Relaxed structures from a DFT study of the aqueous equilibrium [Cu(NO3)(H2O)5]⁺ ⇌ [Cu(NO3)(OH)(H2O)3] + H2O + H⁺; ligand, in any protonation state: nitrate

They can include metastable forms and fragments. Learned potentials proposed many of the starting structures.

A dissolved species (1 Cu, 10 H, 1 N and 8 O atoms, charge +1, doublet), relaxed in B3LYP-D4 in a continuum of water:
20
pbc="F F F"
Cu -0.211 -0.227 -0.027
O 0.086 1.056 -1.58
N 0.769 2.14 -1.573
O 1.028 2.67 -2.651
O 1.146 2.629 -0.492
O -0.243 1.232 1.342
O 2.089 -0.502 0.19
O -0.493 -1.675 1.393
O -0.289 -1.665 -1.444
O -2.501 -0.01 -0.263
H -2.958 0.278 0.542
H -0.065 -2.547 -1.1
H -1.318 -1.551 1.895
H 0.319 1.934 0.938
H 2.521 0.352 0.351
H 0.215 -1.694 2.06
H 2.342 -1.051 0.949
H 0.319 -1.51 -2.187
H -2.944 -0.835 -0.518
H 0.189 0.978 2.175

A dissolved species (1 Cu, 8 H, 1 N and 7 O atoms, charge +1, doublet), relaxed in B3LYP-D4 in a continuum of water:
17
pbc="F F F"
Cu 0.024 0.5 -0.244
O 1.887 -0.237 -0.234
N 2.242 -1.45 -0.477
O 1.433 -2.24 -0.99
O 3.389 -1.778 -0.19
O 0.76 1.87 1.014
O -0.785 -0.864 1.328
O -1.567 1.706 -0.535
O -0.542 -0.603 -1.793
H 0.105 2.328 1.568
H 1.43 1.519 1.626
H -1.515 -1.428 1.026
H -1.13 -0.405 2.11
H -1.941 2.088 0.277
H -2.315 1.294 -1.001
H -1.475 -0.877 -1.769
H 0 -1.423 -1.717

A dissolved species (1 Cu, 6 H, 1 N and 6 O atoms, charge +1, doublet), relaxed in B3LYP-D4 in a continuum of water:
14
pbc="F F F"
Cu -0.132 -0.212 -0.26
O -1.66 0.896 -1.046
N -2.531 0.29 -0.333
O -2.036 -0.626 0.405
O -3.704 0.559 -0.357
O 0.787 -1.837 0.438
O 1.278 0.245 -1.579
O 0.346 1.149 1.383
H 2.187 0.089 -1.269
H 1.245 1.514 1.353
H 1.258 -2.359 -0.237
H 1.257 1.166 -1.893
H 0.258 0.766 2.27
H 1.448 -1.64 1.125

A dissolved species (1 Cu, 10 H, 1 N and 8 O atoms, charge +1, doublet), relaxed in B3LYP-D4 in a continuum of water:
20
pbc="F F F"
Cu 0.185 -0.24 -0.017
O 0.179 1.119 -1.536
N -0.38 2.272 -1.543
O -0.507 2.848 -2.621
O -0.769 2.779 -0.475
O 0.273 1.167 1.402
O 2.497 -0.294 -0.055
O 0.174 -1.753 1.362
O 0.207 -1.635 -1.477
O -2.139 -0.239 -0.012
H -2.507 0.565 0.387
H -0.273 -1.364 -2.278
H -0.562 -1.687 1.995
H -0.26 0.953 2.186
H 2.908 -0.055 0.791
H 0.981 -1.77 1.905
H 2.871 -1.162 -0.275
H -0.189 -2.481 -1.205
H -2.533 -0.968 0.493
H -0.155 1.946 0.972

A dissolved species (1 Cu, 10 H, 1 N and 8 O atoms, charge +1, doublet), relaxed in B3LYP-D4 in a continuum of water:
20
pbc="F F F"
Cu 0.161 -0.103 0.039
O -1.757 0.459 0.472
N -2.581 1.155 -0.216
O -2.3 1.48 -1.385
O -3.643 1.483 0.308
O 2.112 -0.689 -0.228
O 0.043 0.318 -1.907
O -0.582 -2.242 -0.45
O 0.283 -0.548 2.001
O 0.886 2.056 0.469
H -0.793 0.842 -1.984
H 2.206 -1.656 -0.261
H 2.705 -0.395 0.485
H 0.763 0.897 -2.208
H -0.371 -2.908 0.223
H -0.217 -2.6 -1.275
H 0.835 -1.326 2.189
H -0.576 -0.727 2.42
H 1.187 2.171 1.384
H 1.64 2.332 -0.075

A dissolved species (1 Cu, 8 H, 1 N and 7 O atoms, charge +1, doublet), relaxed in B3LYP-D4 in a continuum of water:
17
pbc="F F F"
Cu 0.495 -0.109 -0.077
O -0.695 -1.649 -0.543
N -1.777 -2 0.061
O -2.503 -2.815 -0.498
O -2.048 -1.52 1.173
O 0.272 -0.363 1.884
O 0.991 -0.086 -2.02
O 2.098 1.054 0.263
O -1.089 1.445 -0.322
H 1.943 -0.182 -2.198
H 2.219 1.772 -0.383
H -0.804 2.223 -0.829
H 0.294 0.462 2.398
H 2.114 1.481 1.138
H 0.551 -0.78 -2.541
H -1.427 1.802 0.515
H -0.636 -0.736 1.978

A dissolved species with 12 outer waters (1 Cu, 34 H, 1 N and 20 O atoms, charge +1, doublet), relaxed in B3LYP-D4 in a continuum of water:
56
pbc="F F F"
Cu 0.707 0.084 -0.306
O 1.003 1.137 -2.083
N 1.604 2.234 -2.285
O 2.008 2.48 -3.43
O 1.772 3.045 -1.355
O 0.801 1.74 0.81
O 3.046 0.026 -0.155
O 0.458 -1.09 1.366
O 0.668 -1.523 -1.496
O -1.596 0.384 -0.598
H -1.855 1.02 0.103
H 0.204 -1.376 -2.385
H -0.205 -0.736 2.021
H -0.121 2.002 1.12
H 3.242 -0.468 0.666
H 1.327 -1.147 1.849
H 3.353 -0.536 -0.895
H 0.244 -2.302 -1.063
H -2.1 -0.446 -0.418
H 1.114 2.432 0.181
O -2.788 4.392 2.515
H -3.734 4.316 2.716
H -2.392 4.732 3.333
O 2.897 -0.991 2.465
H 3.266 -1.572 3.147
H 2.839 -0.082 2.858
O 3.237 -1.508 -2.513
H 2.347 -1.748 -2.17
H 3.716 -2.344 -2.62
O -0.529 -3.31 0.152
H -0.285 -4.213 0.405
H -0.137 -2.703 0.823
O 2.14 -0.167 -4.751
H 2.623 -0.647 -4.042
H 2.1 0.753 -4.425
O -2.892 -1.989 -0.082
H -3.504 -2.33 -0.75
H -2.131 -2.619 -0.055
O -0.354 -1.118 -3.872
H 0.464 -0.753 -4.285
H -0.957 -0.345 -3.753
O 2.484 1.614 3.047
H 1.864 1.712 2.289
H 1.959 1.829 3.833
O -1.983 1.014 -3.232
H -1.915 0.853 -2.258
H -2.923 0.911 -3.443
O -3.643 -1.569 2.517
H -3.747 -2.423 2.963
H -3.452 -1.79 1.572
O -1.674 2.06 1.595
H -2.082 2.877 1.968
H -1.68 1.366 2.296
O -1.402 -0.194 3.094
H -2.228 -0.737 2.976
H -1.178 -0.237 4.035

A dissolved species (1 Cu, 7 H, 1 N and 7 O atoms, doublet), relaxed in B3LYP-D4 in a continuum of water:
16
pbc="F F F"
Cu -0.451 0.065 -0.04
O 1.423 -0.111 -0.755
N 1.474 -0.546 -1.965
O 0.413 -0.807 -2.547
O 2.579 -0.685 -2.492
O -2.258 0.263 0.438
O -0.38 -1.961 0.416
O 0.553 0.831 1.886
O -0.557 1.909 -1.002
H -2.551 -0.482 0.984
H 0.265 2.423 -0.945
H -0.954 -2.22 1.155
H 1.266 0.252 2.201
H -1.246 2.473 -0.613
H -0.088 0.85 2.614
H 0.513 -2.253 0.665

A dissolved species (1 Cu, 5 H, 1 N and 6 O atoms, doublet), relaxed in B3LYP-D4 in a continuum of water:
13
pbc="F F F"
Cu 0.511 -0.091 0.02
O -1.383 -0.504 -0.495
N -2.197 0.255 0.155
O -1.717 1.077 0.95
O -3.402 0.132 -0.041
O 2.276 0.188 0.556
O 0.34 -1.516 1.466
O 0.552 1.27 -1.48
H 2.699 0.882 0.029
H 1.203 -1.889 1.717
H -0.222 -2.272 1.225
H 1.417 1.389 -1.906
H -0.077 1.08 -2.197

A dissolved species (1 Cu, 3 H, 1 N and 5 O atoms, doublet), relaxed in B3LYP-D4 in a continuum of water:
10
pbc="F F F"
Cu 0.064 0.028 0.348
O -0.248 -1.899 -0.36
N -0.646 -1.449 -1.485
O -0.639 -0.173 -1.563
O -0.998 -2.16 -2.394
O 0.698 -0.153 2.073
O 0.054 2.029 0.396
H 0.773 -1.094 2.294
H 0.346 2.469 -0.422
H 0.595 2.402 1.113

A dissolved species (1 Cu, 7 H, 1 N and 7 O atoms, doublet), relaxed in B3LYP-D4 in a continuum of water:
16
pbc="F F F"
Cu -0.07 0.112 0.784
O -1.425 -0.869 -0.386
N -1.693 -0.645 -1.617
O -1.288 0.399 -2.162
O -2.356 -1.481 -2.231
O -0.011 -1.686 1.796
O 1.561 -0.411 -0.771
O -0.615 1.909 -0.02
O 0.965 0.858 2.169
H 2.396 0.028 -0.544
H 0.113 2.55 -0.057
H 0.077 -2.464 1.221
H 1.097 1.805 2.014
H 1.328 -0.059 -1.645
H -0.83 1.672 -0.951
H 0.75 -1.718 2.4

A dissolved species (1 Cu, 7 H, 1 N and 7 O atoms, doublet), relaxed in B3LYP-D4 in a continuum of water:
16
pbc="F F F"
Cu 0.376 0.22 0.113
O -1.171 -0.315 -1.06
N -1.155 0.251 -2.215
O -0.237 1.041 -2.477
O -2.055 -0.016 -3.012
O 1.51 -1.223 -0.877
O -0.582 -1.153 1.697
O -0.709 1.908 0.647
O 1.929 0.742 1.035
H 2.265 -1.512 -0.338
H 1.013 -2.031 -1.086
H -0.841 -2.019 1.343
H 0.066 -1.357 2.391
H -1.666 1.736 0.672
H -0.485 2.255 1.527
H 1.742 1.473 1.641

A dissolved species (1 Cu, 5 H, 1 N and 6 O atoms, doublet), relaxed in B3LYP-D4 in a continuum of water:
13
pbc="F F F"
Cu 0.306 0.081 0.519
O 0.65 -0.264 -1.429
N -0.456 -0.187 -2.086
O -1.491 0.071 -1.452
O -0.437 -0.369 -3.3
O 0.269 -1.927 0.793
O -0.083 0.513 2.292
O 0.813 2.026 0.189
H 0.023 -2.428 -0.003
H -0.324 -2.238 1.499
H -0.251 -0.281 2.82
H 0.566 2.376 -0.684
H 0.414 2.627 0.842

A dissolved species (1 Cu, 5 H, 1 N and 6 O atoms, doublet), relaxed in B3LYP-D4 in a continuum of water:
13
pbc="F F F"
Cu 0.553 0.25 0.126
O -1.295 1.074 -0.084
N -2.437 0.536 -0.309
O -3.426 1.264 -0.316
O -2.524 -0.689 -0.515
O 2.385 -0.567 0.484
O 1.221 1.9 0.668
O -0.011 -1.524 -0.554
H 0.25 -2.28 -0.001
H 3.057 0.124 0.615
H 0.504 2.551 0.68
H 2.725 -1.143 -0.222
H -1 -1.497 -0.572

A dissolved species (1 Cu, 9 H, 1 N and 8 O atoms, doublet), relaxed in B3LYP-D4 in a continuum of water:
19
pbc="F F F"
Cu 0.088 -0.437 0.246
O 1.379 0.477 -1.767
N 1.118 1.514 -2.416
O 1.614 1.7 -3.54
O 0.342 2.382 -1.925
O -0.577 1.462 0.398
O 0.795 -2.169 0.047
O -1.481 -0.724 -1.117
O -1.195 -0.886 2.164
O 1.774 0.066 1.401
H -1.159 -1.84 2.333
H 1.57 0.602 2.186
H 0.183 -2.732 -0.447
H -0.202 1.949 1.149
H -2.27 -0.208 -0.882
H -1.786 -1.644 -1.182
H -2.138 -0.697 2.032
H 2.195 -0.74 1.744
H -0.251 1.925 -0.424

A dissolved species (1 Cu, 7 H, 1 N and 7 O atoms, doublet), relaxed in B3LYP-D4 in a continuum of water:
16
pbc="F F F"
Cu -0.117 0.136 -0.769
O -0.641 1.416 0.73
N -0.977 1.106 1.925
O -1.034 2.003 2.765
O -1.239 -0.077 2.209
O 0.981 1.752 -1.433
O 1.491 -0.763 0.622
O 0.292 -0.733 -2.388
O -1.628 -1.145 -0.258
H -1.659 -1.062 0.722
H 1.623 1.482 -2.11
H 1.498 2.196 -0.74
H 1.918 -1.52 0.191
H 1.084 -1.132 1.422
H -0.168 -1.584 -2.436
H -1.424 -2.074 -0.451

A dissolved species (1 Cu, 5 H, 1 N and 6 O atoms, doublet), relaxed in B3LYP-D4 in a continuum of water:
13
pbc="F F F"
Cu -0.105 -0.122 -0.664
O -0.621 -0.315 1.276
N 0.032 -0.061 2.351
O 1.231 0.267 2.291
O -0.561 -0.155 3.422
O 0.076 0.133 -2.507
O 1.848 -0.041 -0.275
O -2.074 -0.493 -0.964
H 1.905 0.173 0.689
H 1.009 0.242 -2.744
H 2.32 0.658 -0.758
H -2.381 -0.154 -1.822
H -2.679 -0.132 -0.295

A dissolved species (1 Cu, 9 H, 1 N and 8 O atoms, doublet), relaxed in B3LYP-D4 in a continuum of water:
19
pbc="F F F"
Cu 0.411 -0.037 0.371
O -3.555 -0.374 -0.702
N -2.378 -0.015 -0.769
O -1.627 -0.204 0.246
O -1.917 0.524 -1.793
O -0.103 1.436 2.172
O 2.274 -0.037 0.683
O 0.45 1.574 -0.964
O 0.241 -1.675 1.695
O 0.483 -1.575 -1.492
H -0.701 2.146 1.889
H 0.717 1.893 2.416
H 2.681 0.695 0.198
H 1.207 1.53 -1.569
H -0.346 1.382 -1.511
H 1.108 -2.1 1.804
H -0.344 -2.372 1.356
H -0.004 -1.186 -2.236
H 1.404 -1.605 -1.794

A dissolved species with 12 outer waters (1 Cu, 31 H, 1 N and 19 O atoms, doublet), relaxed in B3LYP-D4 in a continuum of water:
52
pbc="F F F"
Cu -0.126 -0.375 -0.59
O 1.483 -1.114 -1.602
N 1.226 -1.697 -2.705
O 0.121 -1.561 -3.232
O 2.124 -2.397 -3.213
O -1.733 0.318 0.211
O -0.579 -2.288 -0.149
O 1.492 -0.284 1.183
O 0.337 1.449 -1.321
H -2.258 -0.394 0.617
H 1.252 1.672 -0.982
H -1.318 -2.334 0.514
H 1.663 -1.237 1.338
H -0.263 2.13 -0.927
H 0.906 0.041 1.904
H 0.217 -2.693 0.285
O 3.497 -3.657 -1.008
H 4.362 -3.245 -0.854
H 3.142 -3.202 -1.799
O -0.228 3.608 2.311
H -0.659 4.288 2.851
H -0.769 3.534 1.482
O -2.609 -2.089 1.591
H -2.33 -1.857 2.514
H -3.321 -2.742 1.674
O 1.743 -3.059 1
H 1.798 -3.747 1.68
H 2.409 -3.303 0.305
O -1.504 2.973 0.022
H -2.193 3.33 -0.586
H -1.789 2.043 0.212
O 1.5 -3.613 -5.735
H 1.706 -3.193 -4.875
H 2.303 -4.103 -5.964
O -0.544 0.843 2.649
H -1.027 0.727 1.791
H -0.425 1.814 2.735
O -3.513 3.492 -1.815
H -3.204 3.895 -2.64
H -3.487 2.515 -1.98
O -1.736 -1.192 4.012
H -1.04 -1.738 4.408
H -1.268 -0.399 3.651
O -3.224 0.78 -2.026
H -2.702 0.579 -1.202
H -4.024 0.237 -1.959
O 2.719 1.792 -0.163
H 2.481 1.024 0.402
H 2.639 2.577 0.432
O 2.366 3.988 1.472
H 1.448 3.894 1.827
H 2.941 3.97 2.252

A dissolved species with 12 outer waters (1 Cu, 33 H, 1 N and 20 O atoms, doublet), relaxed in B3LYP-D4 in a continuum of water:
55
pbc="F F F"
Cu -0.378 0.176 -0.444
O -4.424 -0.217 -1.347
N -3.253 0.168 -1.487
O -2.389 -0.24 -0.653
O -2.929 0.929 -2.415
O -0.969 1.462 1.446
O 1.509 0.306 -0.14
O -0.504 1.871 -1.547
O -0.321 -1.618 0.532
O -0.277 -1.006 -2.796
H -1.926 1.715 1.475
H -0.801 0.943 2.265
H 1.88 1.148 -0.45
H 0.273 1.968 -2.171
H -1.305 1.739 -2.095
H -0.241 -2.365 -0.108
H -1.101 -1.788 1.113
H -0.963 -0.648 -3.378
H 0.587 -0.779 -3.21
O 2.721 3.067 -0.619
H 3.548 2.872 -0.154
H 2.049 3.252 0.086
O 2.117 -0.257 2.386
H 2.546 -1.129 2.248
H 1.876 0.022 1.453
O -0.282 -0.178 3.558
H 0.647 -0.279 3.197
H -0.192 0.163 4.46
O -3.626 2.09 1.452
H -4.04 1.199 1.573
H -3.914 2.613 2.215
O -4.587 -0.477 1.602
H -3.773 -0.941 1.908
H -4.601 -0.609 0.636
O 2.352 -0.506 -3.476
H 2.818 -0.86 -4.247
H 2.646 -1.043 -2.699
O 0.225 -3.298 -1.507
H -0.151 -4.149 -1.776
H -0.096 -2.621 -2.151
O 2.678 -1.839 -1.077
H 2.228 -1.005 -0.718
H 1.944 -2.467 -1.23
O 1.696 2.166 -3.023
H 2.204 2.483 -2.243
H 2.019 1.254 -3.195
O 0.764 3.554 1.214
H 1.092 3.74 2.106
H 0.134 2.796 1.323
O -2.241 -1.725 2.46
H -2.363 -2.562 2.934
H -1.597 -1.204 3.001
O 3.284 -2.689 1.513
H 4.242 -2.763 1.632
H 3.163 -2.436 0.566
